Relaxed structures from a DFT study of cyclo[CH2CH2CH2CH2CH2] adsorbed on Co/Si-terminated CoSi(100)

They can include metastable forms and reference structures, such as a clean host or a free molecule. Learned potentials proposed many of the starting structures, and made any amorphous part.

A slab (C5Co48H10Si48), relaxed in rev-vdW-DF2 with the first 48 atoms held:
111
Lattice="12.4992 0 0 -3.1248 9.3744 0 0 0 25" pbc="T T F"
Co 0 2.219 6
Co 6.25 2.219 6
Co 3.125 5.344 6
Co 9.374 5.344 6
Co 0 8.469 6
Co 6.25 8.469 6
Si 0.983 0 6.055
Si 7.232 0 6.055
Si 4.107 3.125 6.055
Si 10.357 3.125 6.055
Si 0.983 6.25 6.055
Si 7.232 6.25 6.055
Si 4.687 0.58 6.874
Si 10.937 0.58 6.874
Co 2.468 1.562 6.929
Co 8.718 1.562 6.929
Si 1.562 3.704 6.874
Si 7.812 3.704 6.874
Co -0.657 4.687 6.929
Co 5.593 4.687 6.929
Si -1.562 6.829 6.874
Si 4.687 6.829 6.874
Co 2.468 7.812 6.929
Co 8.718 7.812 6.929
Co 4.687 2.468 8.21
Co 10.937 2.468 8.21
Co 1.562 5.593 8.21
Co 7.812 5.593 8.21
Co -1.562 8.718 8.21
Co 4.687 8.718 8.21
Si 0.58 1.562 8.264
Si 6.829 1.562 8.264
Si 3.704 4.687 8.264
Si 9.954 4.687 8.264
Si 0.58 7.812 8.264
Si 6.829 7.812 8.264
Co 5.344 0 9.139
Co 11.594 0 9.139
Si 3.125 0.983 9.084
Si 9.374 0.983 9.084
Co 2.219 3.125 9.139
Co 8.469 3.125 9.139
Si 0 4.107 9.084
Si 6.25 4.107 9.084
Co -0.906 6.25 9.139
Co 5.344 6.25 9.139
Si 3.125 7.232 9.084
Si 9.374 7.232 9.084
Co 0.013 2.215 10.428
Co 6.266 2.216 10.424
Co 3.136 5.338 10.424
Co 9.386 5.341 10.426
Co 0.01 8.472 10.427
Co 6.261 8.463 10.428
Si 0.982 0.001 10.497
Si 4.111 3.12 10.485
Si 10.359 3.121 10.493
Si 7.234 6.249 10.493
Si 0.98 6.251 10.485
Si 4.11 9.371 10.493
Si 4.695 0.572 11.303
Si 10.943 0.565 11.307
Co 2.481 1.547 11.327
Co 8.738 1.531 11.314
Si 1.567 3.694 11.31
Si 7.827 3.694 11.299
Co -0.643 4.663 11.309
Co 5.615 4.662 11.309
Si -1.558 6.822 11.305
Si 4.696 6.818 11.307
Co 2.48 7.79 11.302
Co 8.732 7.784 11.317
Co 4.74 2.49 12.601
Co 10.986 2.486 12.611
Co 1.599 5.62 12.598
Co 7.858 5.612 12.614
Co -1.519 8.74 12.615
Co 4.731 8.729 12.615
Si 6.864 1.536 12.842
Si 3.716 4.662 12.775
Si 9.985 4.671 12.843
Si 0.607 7.799 12.841
Si 0.609 1.544 12.851
Si 6.849 7.777 12.858
Co 2.219 3.075 13.449
Co 8.473 3.067 13.402
Co -0.912 6.2 13.411
Co 5.315 6.165 13.43
Co 2.211 9.328 13.41
Co 8.458 9.318 13.412
Si 3.229 0.946 13.477
Si 9.474 0.94 13.478
Si 6.362 4.046 13.451
Si 0.088 4.078 13.467
Si 3.197 7.201 13.453
Si 9.471 7.195 13.481
H 2.69 3.623 15.248
H 4.782 5.617 15.491
H 1.691 5.613 15.812
H 4.906 3.224 16.054
C 2.796 3.807 16.36
C 4.643 5.362 16.576
C 4.294 3.875 16.699
C 2.203 5.194 16.694
H 3.312 7.114 16.732
H 2.277 2.972 16.849
H 5.575 5.643 17.087
C 3.4 6.084 17.11
H 1.449 5.13 17.492
H 4.456 3.545 17.74
H 3.464 6.148 18.209

A slab (C5Co48H10Si48), relaxed in rev-vdW-DF2 with the first 48 atoms held:
111
Lattice="12.4992 0 0 -3.1248 9.3744 0 0 0 25" pbc="T T F"
Co 0 2.219 6
Co 6.25 2.219 6
Co 3.125 5.344 6
Co 9.374 5.344 6
Co 0 8.469 6
Co 6.25 8.469 6
Si 0.983 0 6.055
Si 7.232 0 6.055
Si 4.107 3.125 6.055
Si 10.357 3.125 6.055
Si 0.983 6.25 6.055
Si 7.232 6.25 6.055
Si 4.687 0.58 6.874
Si 10.937 0.58 6.874
Co 2.468 1.562 6.929
Co 8.718 1.562 6.929
Si 1.562 3.704 6.874
Si 7.812 3.704 6.874
Co -0.657 4.687 6.929
Co 5.593 4.687 6.929
Si -1.562 6.829 6.874
Si 4.687 6.829 6.874
Co 2.468 7.812 6.929
Co 8.718 7.812 6.929
Co 4.687 2.468 8.21
Co 10.937 2.468 8.21
Co 1.562 5.593 8.21
Co 7.812 5.593 8.21
Co -1.562 8.718 8.21
Co 4.687 8.718 8.21
Si 0.58 1.562 8.264
Si 6.829 1.562 8.264
Si 3.704 4.687 8.264
Si 9.954 4.687 8.264
Si 0.58 7.812 8.264
Si 6.829 7.812 8.264
Co 5.344 0 9.139
Co 11.594 0 9.139
Si 3.125 0.983 9.084
Si 9.374 0.983 9.084
Co 2.219 3.125 9.139
Co 8.469 3.125 9.139
Si 0 4.107 9.084
Si 6.25 4.107 9.084
Co -0.906 6.25 9.139
Co 5.344 6.25 9.139
Si 3.125 7.232 9.084
Si 9.374 7.232 9.084
Co 0.012 2.223 10.428
Co 6.262 2.215 10.427
Co 3.141 5.34 10.424
Co 9.388 5.34 10.428
Co 0.012 8.464 10.426
Co 6.261 8.467 10.426
Si 0.982 0 10.488
Si 7.234 -0.001 10.493
Si 4.11 3.122 10.493
Si 10.358 3.126 10.496
Si 0.986 6.247 10.486
Si 7.234 6.246 10.492
Si 4.695 0.568 11.306
Si 10.941 0.573 11.305
Co 2.483 1.536 11.309
Co 8.734 1.536 11.315
Si 1.575 3.695 11.301
Si 7.819 3.692 11.306
Co -0.642 4.671 11.328
Co 5.612 4.659 11.314
Si -1.554 6.82 11.31
Si 4.699 6.819 11.3
Co 2.488 7.786 11.308
Co 8.732 7.789 11.306
Co 4.733 2.483 12.613
Co 10.982 2.49 12.615
Co 1.615 5.612 12.6
Co 7.86 5.615 12.612
Co -1.522 8.739 12.604
Co 4.734 8.739 12.612
Si 0.611 1.542 12.843
Si 6.854 1.536 12.849
Si 3.739 4.666 12.844
Si 9.98 4.666 12.843
Si 0.598 7.785 12.804
Si 6.859 7.797 12.839
Co 2.217 3.074 13.407
Co 8.459 3.071 13.413
Co -0.907 6.186 13.447
Co 5.344 6.196 13.404
Co 2.201 9.306 13.418
Co 8.461 9.325 13.411
Si 3.212 0.946 13.467
Si 9.471 0.947 13.481
Si 0.109 4.059 13.466
Si 6.348 4.069 13.478
Si 3.232 7.186 13.458
Si 9.458 7.204 13.459
H -0.514 6.395 15.264
H 1.607 8.553 15.777
H 2.172 6.306 15.903
H -0.772 8.732 15.934
C -0.658 6.577 16.375
H -1.685 6.274 16.619
H 0.536 4.756 16.744
C -0.332 8.041 16.672
C 1.213 8.101 16.712
C 1.702 6.636 16.847
C 0.438 5.794 17.096
H 1.571 8.738 17.534
H 2.457 6.51 17.636
H -0.755 8.309 17.654
H 0.2 5.758 18.174

A slab (C5Co48H10Si48), relaxed in rev-vdW-DF2 with the first 48 atoms held:
111
Lattice="12.4992 0 0 -3.1248 9.3744 0 0 0 25" pbc="T T F"
Co 0 2.219 6
Co 6.25 2.219 6
Co 3.125 5.344 6
Co 9.374 5.344 6
Co 0 8.469 6
Co 6.25 8.469 6
Si 0.983 0 6.055
Si 7.232 0 6.055
Si 4.107 3.125 6.055
Si 10.357 3.125 6.055
Si 0.983 6.25 6.055
Si 7.232 6.25 6.055
Si 4.687 0.58 6.874
Si 10.937 0.58 6.874
Co 2.468 1.562 6.929
Co 8.718 1.562 6.929
Si 1.562 3.704 6.874
Si 7.812 3.704 6.874
Co -0.657 4.687 6.929
Co 5.593 4.687 6.929
Si -1.562 6.829 6.874
Si 4.687 6.829 6.874
Co 2.468 7.812 6.929
Co 8.718 7.812 6.929
Co 4.687 2.468 8.21
Co 10.937 2.468 8.21
Co 1.562 5.593 8.21
Co 7.812 5.593 8.21
Co -1.562 8.718 8.21
Co 4.687 8.718 8.21
Si 0.58 1.562 8.264
Si 6.829 1.562 8.264
Si 3.704 4.687 8.264
Si 9.954 4.687 8.264
Si 0.58 7.812 8.264
Si 6.829 7.812 8.264
Co 5.344 0 9.139
Co 11.594 0 9.139
Si 3.125 0.983 9.084
Si 9.374 0.983 9.084
Co 2.219 3.125 9.139
Co 8.469 3.125 9.139
Si 0 4.107 9.084
Si 6.25 4.107 9.084
Co -0.906 6.25 9.139
Co 5.344 6.25 9.139
Si 3.125 7.232 9.084
Si 9.374 7.232 9.084
Co 0.013 2.216 10.428
Co 6.266 2.216 10.424
Co 3.137 5.339 10.425
Co 9.386 5.342 10.426
Co 0.012 8.471 10.427
Co 6.262 8.464 10.427
Si 0.983 0 10.496
Si 4.111 3.122 10.487
Si 10.358 3.122 10.492
Si 0.982 6.249 10.488
Si 7.233 6.248 10.493
Si 4.11 9.372 10.493
Si 4.699 0.57 11.3
Si 10.944 0.568 11.306
Co 2.482 1.545 11.325
Co 8.737 1.534 11.314
Si 1.57 3.694 11.311
Si 7.822 3.694 11.303
Co -0.643 4.663 11.307
Co 5.613 4.661 11.309
Si -1.558 6.822 11.305
Si 4.696 6.818 11.304
Co 2.483 7.786 11.306
Co 8.734 7.786 11.316
Co 4.741 2.488 12.601
Co 10.985 2.49 12.612
Co 1.602 5.615 12.602
Co 7.857 5.613 12.613
Co -1.517 8.739 12.615
Co 4.734 8.734 12.612
Si 0.605 1.542 12.842
Si 6.864 1.542 12.843
Si 3.723 4.661 12.804
Si 9.983 4.672 12.839
Si 0.611 7.791 12.843
Si 6.854 7.785 12.849
Co 2.219 3.061 13.444
Co 8.468 3.071 13.407
Co -0.913 6.199 13.412
Co 5.326 6.182 13.417
Co 2.217 9.323 13.404
Co 8.459 9.321 13.413
Si 3.235 0.933 13.463
Si 9.473 0.945 13.479
Si 0.085 4.078 13.462
Si 6.353 4.06 13.466
Si 3.213 7.196 13.461
Si 9.471 7.196 13.481
H 2.499 3.423 15.254
H 4.605 5.498 15.764
H 2.395 6.173 15.901
H 4.789 3.128 16.052
C 2.616 3.297 16.377
H 2.286 2.28 16.624
H 0.805 4.532 16.623
C 4.07 3.607 16.735
C 4.154 5.15 16.718
C 2.696 5.666 16.836
C 1.818 4.417 17.04
H 4.801 5.532 17.52
H 2.571 6.402 17.643
H 4.277 3.221 17.747
H 1.708 4.188 18.114

A slab (C5Co48H10Si48), relaxed in rev-vdW-DF2 with the first 48 atoms held:
111
Lattice="12.4992 0 0 -3.1248 9.3744 0 0 0 25" pbc="T T F"
Co 0 2.219 6
Co 6.25 2.219 6
Co 3.125 5.344 6
Co 9.374 5.344 6
Co 0 8.469 6
Co 6.25 8.469 6
Si 0.983 0 6.055
Si 7.232 0 6.055
Si 4.107 3.125 6.055
Si 10.357 3.125 6.055
Si 0.983 6.25 6.055
Si 7.232 6.25 6.055
Si 4.687 0.58 6.874
Si 10.937 0.58 6.874
Co 2.468 1.562 6.929
Co 8.718 1.562 6.929
Si 1.562 3.704 6.874
Si 7.812 3.704 6.874
Co -0.657 4.687 6.929
Co 5.593 4.687 6.929
Si -1.562 6.829 6.874
Si 4.687 6.829 6.874
Co 2.468 7.812 6.929
Co 8.718 7.812 6.929
Co 4.687 2.468 8.21
Co 10.937 2.468 8.21
Co 1.562 5.593 8.21
Co 7.812 5.593 8.21
Co -1.562 8.718 8.21
Co 4.687 8.718 8.21
Si 0.58 1.562 8.264
Si 6.829 1.562 8.264
Si 3.704 4.687 8.264
Si 9.954 4.687 8.264
Si 0.58 7.812 8.264
Si 6.829 7.812 8.264
Co 5.344 0 9.139
Co 11.594 0 9.139
Si 3.125 0.983 9.084
Si 9.374 0.983 9.084
Co 2.219 3.125 9.139
Co 8.469 3.125 9.139
Si 0 4.107 9.084
Si 6.25 4.107 9.084
Co -0.906 6.25 9.139
Co 5.344 6.25 9.139
Si 3.125 7.232 9.084
Si 9.374 7.232 9.084
Co 0.012 2.214 10.425
Co 6.262 2.217 10.426
Co 3.137 5.34 10.428
Co 9.386 5.347 10.427
Co 0.016 8.466 10.424
Co 6.263 8.466 10.428
Si 4.109 3.124 10.493
Si 10.356 3.125 10.487
Si 0.986 6.247 10.493
Si 7.233 6.25 10.496
Si -2.138 9.372 10.486
Si 4.109 9.371 10.492
Si 4.7 0.569 11.301
Si 10.944 0.569 11.312
Co 2.489 1.536 11.309
Co 8.732 1.539 11.308
Si 1.572 3.693 11.305
Si 7.817 3.697 11.306
Co -0.642 4.662 11.305
Co 5.609 4.661 11.316
Si -1.551 6.82 11.3
Si 4.695 6.817 11.307
Co 2.488 7.784 11.314
Co 8.732 7.796 11.326
Co 4.734 2.489 12.613
Co 10.976 2.492 12.602
Co 1.61 5.609 12.613
Co 7.857 5.615 12.615
Co -1.508 8.738 12.6
Co 4.737 8.739 12.612
Si 0.597 1.538 12.796
Si 6.859 1.548 12.84
Si 9.984 4.669 12.842
Si 0.615 7.79 12.843
Si 6.857 7.793 12.846
Si 3.729 4.659 12.851
Co 2.201 3.054 13.419
Co 8.462 3.075 13.413
Co -0.908 6.2 13.405
Co 5.335 6.196 13.413
Co 2.22 9.32 13.405
Co 8.47 9.316 13.447
Si 3.232 0.933 13.461
Si 9.462 0.954 13.465
Si 0.086 4.072 13.458
Si 6.347 4.072 13.481
Si 3.224 7.194 13.479
Si 9.484 7.186 13.465
H 11.924 0.357 15.254
H 1.569 2.415 15.687
H -0.618 3.134 15.908
H 1.737 0.045 15.985
C 12.076 0.243 16.373
H 8.616 8.607 16.643
C 1.044 0.536 16.687
H 10.291 1.509 16.658
C 1.148 2.077 16.662
C -0.296 2.614 16.829
C 11.311 1.377 17.053
H 1.832 2.455 17.434
H -0.383 3.346 17.645
H 1.277 0.151 17.694
H 11.221 1.152 18.129

A slab (C5Co48H10Si48), relaxed in rev-vdW-DF2 with the first 48 atoms held:
111
Lattice="12.4992 0 0 -3.1248 9.3744 0 0 0 25" pbc="T T F"
Co 0 2.219 6
Co 6.25 2.219 6
Co 3.125 5.344 6
Co 9.374 5.344 6
Co 0 8.469 6
Co 6.25 8.469 6
Si 0.983 0 6.055
Si 7.232 0 6.055
Si 4.107 3.125 6.055
Si 10.357 3.125 6.055
Si 0.983 6.25 6.055
Si 7.232 6.25 6.055
Si 4.687 0.58 6.874
Si 10.937 0.58 6.874
Co 2.468 1.562 6.929
Co 8.718 1.562 6.929
Si 1.562 3.704 6.874
Si 7.812 3.704 6.874
Co -0.657 4.687 6.929
Co 5.593 4.687 6.929
Si -1.562 6.829 6.874
Si 4.687 6.829 6.874
Co 2.468 7.812 6.929
Co 8.718 7.812 6.929
Co 4.687 2.468 8.21
Co 10.937 2.468 8.21
Co 1.562 5.593 8.21
Co 7.812 5.593 8.21
Co -1.562 8.718 8.21
Co 4.687 8.718 8.21
Si 0.58 1.562 8.264
Si 6.829 1.562 8.264
Si 3.704 4.687 8.264
Si 9.954 4.687 8.264
Si 0.58 7.812 8.264
Si 6.829 7.812 8.264
Co 5.344 0 9.139
Co 11.594 0 9.139
Si 3.125 0.983 9.084
Si 9.374 0.983 9.084
Co 2.219 3.125 9.139
Co 8.469 3.125 9.139
Si 0 4.107 9.084
Si 6.25 4.107 9.084
Co -0.906 6.25 9.139
Co 5.344 6.25 9.139
Si 3.125 7.232 9.084
Si 9.374 7.232 9.084
Co 0.013 2.215 10.428
Co 6.261 2.221 10.427
Co 3.138 5.341 10.428
Co 9.391 5.341 10.424
Co 0.012 8.466 10.426
Co 6.262 8.463 10.425
Si 0.985 -0.001 10.493
Si 7.232 0 10.487
Si 4.108 3.125 10.496
Si 10.36 3.122 10.493
Si 0.984 6.246 10.492
Si 7.236 6.247 10.486
Si 4.692 0.572 11.306
Si 10.946 0.568 11.305
Co 2.485 1.536 11.316
Co 8.733 1.537 11.306
Si 1.57 3.692 11.307
Si 7.824 3.695 11.3
Co -0.636 4.659 11.314
Co 5.607 4.67 11.325
Si -1.55 6.819 11.301
Si 4.695 6.819 11.312
Co 2.483 7.788 11.308
Co 8.739 7.786 11.309
Co 4.733 2.49 12.615
Co 10.984 2.484 12.613
Co 1.612 5.614 12.612
Co 7.867 5.613 12.599
Co -1.516 8.738 12.612
Co 4.727 8.741 12.602
Si 6.86 1.543 12.842
Si 3.732 4.668 12.845
Si 9.989 4.666 12.843
Si 0.61 7.797 12.84
Si 6.848 7.787 12.799
Si 0.605 1.535 12.851
Co 2.21 3.071 13.413
Co 8.467 3.074 13.405
Co -0.904 6.196 13.405
Co 5.346 6.189 13.446
Co 2.212 9.325 13.413
Co 8.451 9.304 13.418
Si 3.222 0.947 13.481
Si 9.462 0.947 13.459
Si 0.1 4.069 13.479
Si 6.36 4.06 13.464
Si 3.212 7.204 13.466
Si 9.482 7.183 13.461
H 5.665 6.578 15.26
H 7.826 8.652 15.707
H 5.621 9.325 15.903
H 7.988 6.277 15.958
C 5.832 6.455 16.377
H 5.506 5.441 16.642
C 7.302 6.754 16.676
H 4.042 7.705 16.697
C 7.397 8.297 16.671
C 5.948 8.823 16.833
C 5.07 7.581 17.072
H 8.07 8.667 17.458
H 8.98 0.192 17.637
H 7.551 6.356 17.674
H 5.003 7.354 18.15
